Relaxed structures from a DFT study of the etch step (*N)SiF3 + MeOH(g) → *NH + SiF3(OCH3)(g) (MeOH breaking the last Si-N back bond; once the site has reacted with 2 HF; the site also has a dative bond) on β-Si3N4(0001) with 6.0 NH2 and 6.0 NH per nm²

They can include metastable forms, forms that only their symmetry keeps from distorting, and reference structures, such as a clean host or a free molecule. Many lattices were held, and may come from another functional. Learned potentials proposed many of the starting structures, and made any amorphous part.

A slab (1 C, 3 F, 49 H, 68 N, 1 O and 45 Si atoms), relaxed in r2SCAN+rVV10 with the first 60 atoms held:
167
Lattice="13.1581 0 0 -6.5791 11.3953 0 0 0 25" pbc="T T F"
H 10.91 0.98 6
H 6.86 1.36 6
H 1.97 1.46 6
H 4.33 4.77 6
H 0.28 5.16 6
H 8.55 5.26 6
H -2.25 8.57 6
H 6.86 8.96 6
H 1.97 9.06 6
H 4.55 1.87 6.36
H -0.66 2.73 6.36
H 9.27 3 6.36
H -2.03 5.66 6.36
H 5.92 6.52 6.36
H 2.69 6.8 6.36
H 4.55 9.46 6.36
H -0.66 10.32 6.36
H -3.89 10.6 6.36
N 8.77 0 7.2
Si 10.49 0.21 7.2
Si 7.73 1.38 7.2
Si 1.52 2.21 7.2
N -0.2 2.39 7.2
N 4.61 2.43 7.2
N 8.75 2.78 7.2
N 2.19 3.8 7.2
Si 3.91 4.01 7.2
Si 1.15 5.18 7.2
Si 8.1 6.01 7.2
N -1.97 6.22 7.2
N 6.38 6.19 7.2
N 2.17 6.58 7.2
N 8.768 7.6 7.2
Si -2.67 7.81 7.2
Si 7.73 8.98 7.2
Si 1.52 9.8 7.2
N -0.2 9.99 7.2
N 4.61 10.02 7.2
N -4.41 10.38 7.2
N 4.39 0 8.65
N 10.98 1.02 8.65
N 1.97 1.37 8.65
N 6.78 1.41 8.65
Si 5.06 1.59 8.65
Si -1.15 2.42 8.65
Si 9.25 3.59 8.65
N -2.19 3.8 8.65
N 4.41 4.82 8.65
N 0.2 5.2 8.65
N 8.55 5.17 8.65
Si -1.52 5.39 8.65
Si 5.43 6.22 8.65
Si 2.67 7.38 8.65
N 4.39 7.6 8.65
N -2.17 8.62 8.65
N 1.97 8.97 8.65
N 6.78 9 8.65
Si 5.06 9.19 8.65
Si -1.15 10.02 8.65
Si -3.91 11.18 8.65
N 8.773 0.004 10.124
Si 10.492 0.2 10.103
Si 7.741 1.392 10.1
Si 1.509 2.216 10.091
N -0.22 2.396 10.101
N 4.633 2.417 10.098
N 8.76 2.797 10.098
N 2.2 3.803 10.144
Si 3.923 3.999 10.117
Si 1.161 5.184 10.1
Si 8.084 6.006 10.102
N -1.956 6.214 10.095
N 6.359 6.188 10.098
N 2.176 6.592 10.098
N -4.385 7.593 10.129
Si -2.665 7.799 10.102
Si 7.738 8.981 10.103
Si 1.511 9.81 10.1
N -0.212 9.984 10.094
N 4.62 10.011 10.098
N -4.391 10.373 10.095
N 2.023 1.348 11.457
Si 5.082 1.569 11.546
N 10.978 1.004 11.561
N 6.802 1.411 11.555
Si -1.166 2.409 11.559
Si 9.244 3.608 11.558
N 4.416 4.795 11.583
N 0.217 5.201 11.556
N 8.539 5.183 11.557
Si -1.505 5.387 11.553
Si 5.417 6.205 11.564
Si 2.663 7.411 11.553
N -2.164 8.6 11.555
N 1.965 8.987 11.554
N 6.802 9.023 11.561
Si 5.082 9.183 11.558
Si -1.146 9.992 11.558
Si -3.89 11.179 11.552
N -2.193 3.802 11.663
N 4.384 7.596 11.655
N -2.171 11.374 11.657
H 2.334 1.999 12.175
N 4.555 2.428 12.919
N 8.745 2.729 12.938
N 6.438 6.24 12.93
N -2.021 6.255 12.935
N 2.125 6.556 12.934
N -0.145 9.99 12.944
N 4.578 10.054 12.941
Si 10.469 0.216 13.02
Si 7.72 1.363 13.021
H 0.488 1.678 13.01
N -0.185 2.437 12.966
Si 1.172 5.146 12.996
Si 8.127 6.032 13.014
Si -2.674 7.839 13.024
Si 7.728 8.987 13.033
Si 1.548 9.798 13.029
N -4.427 10.375 12.967
Si 3.984 4.027 13.09
N 8.766 0.002 13.177
N -4.376 7.622 13.178
N 2.285 3.911 13.307
H -2.493 5.634 13.597
H 6.097 6.912 13.619
H 4.173 9.419 13.63
H -0.512 10.638 13.64
H 4.402 1.817 13.713
H 9.471 2.747 13.651
H 2.825 6.588 13.67
H -3.701 10.357 13.684
H -0.758 2.431 13.802
H 1.932 3.157 13.882
N 6.734 1.32 14.441
H -0.563 4.432 14.353
N 8.698 5.197 14.416
H -0.457 6.038 14.391
N -2.222 8.719 14.437
N 6.725 8.873 14.434
N 2.128 8.997 14.441
N 10.911 1.054 14.484
N 4.574 4.711 14.536
N 0.113 5.19 14.45
H 8.345 4.265 14.583
H 5.508 5.085 14.602
H -1.237 8.893 14.588
H 6.06 9.616 14.598
H 6.194 2.143 14.674
H 1.815 8.068 14.685
H 11.839 0.9 14.859
H 10.24 0.906 15.229
H 3.933 5.12 15.2
H 7.203 0.963 15.264
H 8.7 5.743 15.268
H -2.662 8.39 15.287
H 7.22 8.633 15.283
H 2.195 9.578 15.266
F 2.013 5.994 15.826
O 0.81 3.347 15.893
H 1.189 1.368 16.197
Si 0.833 4.961 16.272
C 1.297 2.313 16.741
F -0.513 5.685 16.783
H 2.351 2.462 16.989
H 0.729 2.26 17.673
F 1.465 4.775 17.764

A slab (1 C, 3 F, 49 H, 68 N, 1 O and 45 Si atoms), relaxed in r2SCAN+rVV10 with the first 60 atoms held:
167
Lattice="13.1581 0 0 -6.5791 11.3953 0 0 0 25" pbc="T T F"
H 10.91 0.98 6
H 6.86 1.36 6
H 1.97 1.46 6
H 4.33 4.77 6
H 0.28 5.16 6
H 8.55 5.26 6
H -2.25 8.57 6
H 6.86 8.96 6
H 1.97 9.06 6
H 4.55 1.87 6.36
H -0.66 2.73 6.36
H 9.27 3 6.36
H -2.03 5.66 6.36
H 5.92 6.52 6.36
H 2.69 6.8 6.36
H 4.55 9.46 6.36
H -0.66 10.32 6.36
H -3.89 10.6 6.36
N 8.77 0 7.2
Si 10.49 0.21 7.2
Si 7.73 1.38 7.2
Si 1.52 2.21 7.2
N -0.2 2.39 7.2
N 4.61 2.43 7.2
N 8.75 2.78 7.2
N 2.19 3.8 7.2
Si 3.91 4.01 7.2
Si 1.15 5.18 7.2
Si 8.1 6.01 7.2
N -1.97 6.22 7.2
N 6.38 6.19 7.2
N 2.17 6.58 7.2
N 8.768 7.6 7.2
Si -2.67 7.81 7.2
Si 7.73 8.98 7.2
Si 1.52 9.8 7.2
N -0.2 9.99 7.2
N 4.61 10.02 7.2
N -4.41 10.38 7.2
N 4.39 0 8.65
N 10.98 1.02 8.65
N 1.97 1.37 8.65
N 6.78 1.41 8.65
Si 5.06 1.59 8.65
Si -1.15 2.42 8.65
Si 9.25 3.59 8.65
N -2.19 3.8 8.65
N 4.41 4.82 8.65
N 0.2 5.2 8.65
N 8.55 5.17 8.65
Si -1.52 5.39 8.65
Si 5.43 6.22 8.65
Si 2.67 7.38 8.65
N 4.39 7.6 8.65
N -2.17 8.62 8.65
N 1.97 8.97 8.65
N 6.78 9 8.65
Si 5.06 9.19 8.65
Si -1.15 10.02 8.65
Si -3.91 11.18 8.65
N 8.77 0.011 10.116
Si 10.489 0.2 10.102
Si 7.738 1.398 10.102
Si 1.507 2.213 10.094
N -0.219 2.402 10.096
N 4.633 2.417 10.095
N 8.761 2.8 10.099
Si 3.927 3.995 10.119
Si 1.166 5.188 10.095
Si 8.087 6.005 10.101
N -1.948 6.21 10.102
N 6.357 6.18 10.1
N 2.177 6.598 10.105
N 8.774 7.588 10.115
Si -2.665 7.795 10.102
Si 7.739 8.975 10.105
Si 1.51 9.818 10.099
N -0.212 9.984 10.089
N 4.622 10.012 10.1
N -4.395 10.37 10.091
N 2.203 3.804 10.17
N 2.012 1.342 11.457
Si 5.073 1.548 11.538
Si -3.898 11.172 11.548
N 10.975 1.005 11.557
N 6.793 1.427 11.554
Si -1.168 2.406 11.551
Si 9.244 3.608 11.561
N 4.41 4.792 11.602
N 0.23 5.189 11.554
N 8.543 5.185 11.554
Si -1.5 5.387 11.566
Si 5.414 6.216 11.559
Si 2.655 7.443 11.555
N -2.164 8.587 11.551
N 1.967 9.013 11.556
N 6.812 9.006 11.566
Si 5.096 9.186 11.559
Si -1.151 9.981 11.55
N -2.179 11.36 11.634
N -2.192 3.802 11.667
N 4.38 7.6 11.652
H 2.255 1.965 12.224
N 4.491 2.378 12.906
N 8.729 2.744 12.944
N 6.446 6.247 12.916
N -0.156 9.981 12.927
N 4.584 10.063 12.933
Si 10.471 0.221 13.022
Si 7.71 1.367 13.024
H 0.467 1.676 13.046
N -0.187 2.446 12.951
Si 1.188 5.176 12.974
Si 8.14 6.038 13.007
N -1.971 6.259 12.959
N 2.102 6.609 12.951
Si -2.658 7.835 13.034
Si 1.531 9.826 13.042
N -4.432 10.388 12.967
Si 3.994 3.988 13.083
N -4.364 7.615 13.139
Si 7.746 8.991 13.055
N 8.771 0.02 13.157
N 2.313 3.98 13.502
H 4.161 1.759 13.639
H 9.466 2.734 13.647
H -2.418 5.648 13.645
H 2.817 6.663 13.677
H 6.017 6.744 13.689
H 4.442 9.438 13.721
H -3.729 10.409 13.704
H -0.55 10.567 13.659
H -0.769 2.484 13.778
N 6.728 1.285 14.431
H -0.623 4.54 14.426
H 5.78 4.706 14.416
N 8.679 5.214 14.427
N -2.248 8.726 14.444
N 10.897 1.061 14.484
N 4.767 4.697 14.494
N 0.296 4.961 14.513
N 6.907 9.08 14.548
H 8.368 4.267 14.591
H 1.763 8.096 14.635
N 1.885 9.094 14.552
H 6.05 1.995 14.657
H -1.283 8.861 14.705
H 6.456 9.973 14.7
H 6.266 8.352 14.845
H 11.832 0.996 14.865
H 4.487 6.288 14.917
H 2.722 9.37 15.045
Si 1.758 3.675 15.119
H 0.186 5.806 15.067
O 4.425 7.27 15.142
H 10.225 0.922 15.229
H -2.846 8.575 15.245
H 7.126 0.851 15.251
H 4.501 4.163 15.32
H 8.657 5.771 15.271
F 2.969 2.624 15.518
F 0.597 2.681 15.625
F 2.15 4.765 16.245
C 4.165 7.373 16.538
H 3.119 7.649 16.725
H 4.354 6.424 17.05
H 4.814 8.139 16.974

A slab (1 C, 3 F, 49 H, 68 N, 1 O and 45 Si atoms), relaxed in r2SCAN+rVV10 with the first 60 atoms held:
167
Lattice="13.1581 0 0 -6.5791 11.3953 0 0 0 25" pbc="T T F"
H 10.91 0.98 6
H 6.86 1.36 6
H 1.97 1.46 6
H 4.33 4.77 6
H 0.28 5.16 6
H 8.55 5.26 6
H -2.25 8.57 6
H 6.86 8.96 6
H 1.97 9.06 6
H 4.55 1.87 6.36
H -0.66 2.73 6.36
H 9.27 3 6.36
H -2.03 5.66 6.36
H 5.92 6.52 6.36
H 2.69 6.8 6.36
H 4.55 9.46 6.36
H -0.66 10.32 6.36
H -3.89 10.6 6.36
N 8.77 0 7.2
Si 10.49 0.21 7.2
Si 7.73 1.38 7.2
Si 1.52 2.21 7.2
N -0.2 2.39 7.2
N 4.61 2.43 7.2
N 8.75 2.78 7.2
N 2.19 3.8 7.2
Si 3.91 4.01 7.2
Si 1.15 5.18 7.2
Si 8.1 6.01 7.2
N -1.97 6.22 7.2
N 6.38 6.19 7.2
N 2.17 6.58 7.2
N 8.768 7.6 7.2
Si -2.67 7.81 7.2
Si 7.73 8.98 7.2
Si 1.52 9.8 7.2
N -0.2 9.99 7.2
N 4.61 10.02 7.2
N -4.41 10.38 7.2
N 4.39 0 8.65
N 10.98 1.02 8.65
N 1.97 1.37 8.65
N 6.78 1.41 8.65
Si 5.06 1.59 8.65
Si -1.15 2.42 8.65
Si 9.25 3.59 8.65
N -2.19 3.8 8.65
N 4.41 4.82 8.65
N 0.2 5.2 8.65
N 8.55 5.17 8.65
Si -1.52 5.39 8.65
Si 5.43 6.22 8.65
Si 2.67 7.38 8.65
N 4.39 7.6 8.65
N -2.17 8.62 8.65
N 1.97 8.97 8.65
N 6.78 9 8.65
Si 5.06 9.19 8.65
Si -1.15 10.02 8.65
Si -3.91 11.18 8.65
N 8.772 0.007 10.115
Si 10.488 0.199 10.101
Si 7.74 1.396 10.1
Si 1.508 2.214 10.094
N -0.219 2.4 10.095
N 4.635 2.417 10.093
N 8.761 2.801 10.1
Si 3.927 3.996 10.121
Si 1.166 5.188 10.095
Si 8.084 6.004 10.104
N -1.947 6.211 10.103
N 6.356 6.183 10.103
N 2.174 6.598 10.104
N -4.383 7.591 10.129
Si -2.661 7.795 10.105
Si 7.74 8.978 10.101
Si 1.511 9.813 10.102
N -0.212 9.981 10.088
N 4.624 10.011 10.102
N -4.395 10.372 10.089
N 2.202 3.803 10.164
N 2.011 1.345 11.46
Si 5.083 1.56 11.54
Si -1.17 2.404 11.546
Si -1.149 9.989 11.549
Si -3.885 11.183 11.538
N 10.977 1.001 11.555
N 6.802 1.422 11.553
Si 9.243 3.609 11.562
N 4.404 4.788 11.598
N 0.231 5.189 11.556
N 8.549 5.191 11.56
Si -1.497 5.383 11.565
Si 5.407 6.205 11.564
Si 2.653 7.432 11.561
N 4.377 7.597 11.65
N -2.158 8.588 11.558
N 1.96 9.003 11.561
N 6.807 9.013 11.566
Si 5.083 9.18 11.56
N -2.172 11.37 11.626
N -2.192 3.8 11.663
H 2.266 1.973 12.221
N -0.194 2.435 12.945
N 4.519 2.393 12.907
N 8.737 2.737 12.944
N 6.448 6.254 12.911
N -0.163 10.002 12.931
N 4.6 10.061 12.945
N -4.4 10.37 12.948
Si 10.474 0.22 13.022
Si 7.718 1.361 13.024
H 0.462 1.667 13.037
Si 1.195 5.154 12.975
Si 8.13 6.034 13.018
N -1.978 6.249 12.96
N 2.126 6.577 12.954
Si -2.645 7.83 13.037
Si 7.764 8.985 13.012
Si 1.524 9.818 13.05
Si 3.995 3.998 13.101
N 8.777 0.008 13.151
N -4.357 7.615 13.187
N 2.299 3.934 13.476
H 9.476 2.723 13.646
H -2.431 5.635 13.637
H -0.531 10.645 13.631
H 4.211 1.782 13.655
H 2.865 6.593 13.658
H 5.965 6.638 13.717
H 4.369 9.44 13.715
H -3.679 10.37 13.669
H -0.771 2.484 13.774
N 6.734 1.278 14.429
H -0.637 4.548 14.427
N 8.666 5.196 14.432
N -2.216 8.727 14.445
N 10.888 1.063 14.486
N 4.675 4.779 14.468
N 0.298 4.93 14.512
N 1.819 9.043 14.547
N 6.839 9.047 14.508
H 8.35 4.245 14.568
H 5.679 4.796 14.568
H 1.455 8.097 14.565
H -1.24 8.93 14.613
H 6.421 9.968 14.622
H 6.08 2.01 14.664
H 11.83 1.029 14.855
H 2.763 8.99 14.918
H 5.401 8.243 15.002
Si 1.733 3.565 15.075
H 0.23 5.758 15.096
H 7.137 0.842 15.247
H 10.236 0.857 15.234
O 4.486 7.922 15.237
H 8.626 5.73 15.29
H -2.677 8.423 15.292
H 7.49 8.915 15.279
F 2.879 2.439 15.423
H 4.221 4.635 15.36
F 0.524 2.626 15.592
F 2.166 4.602 16.238
C 4.524 7.35 16.533
H 5.296 6.573 16.609
H 3.558 6.879 16.726
H 4.708 8.106 17.308
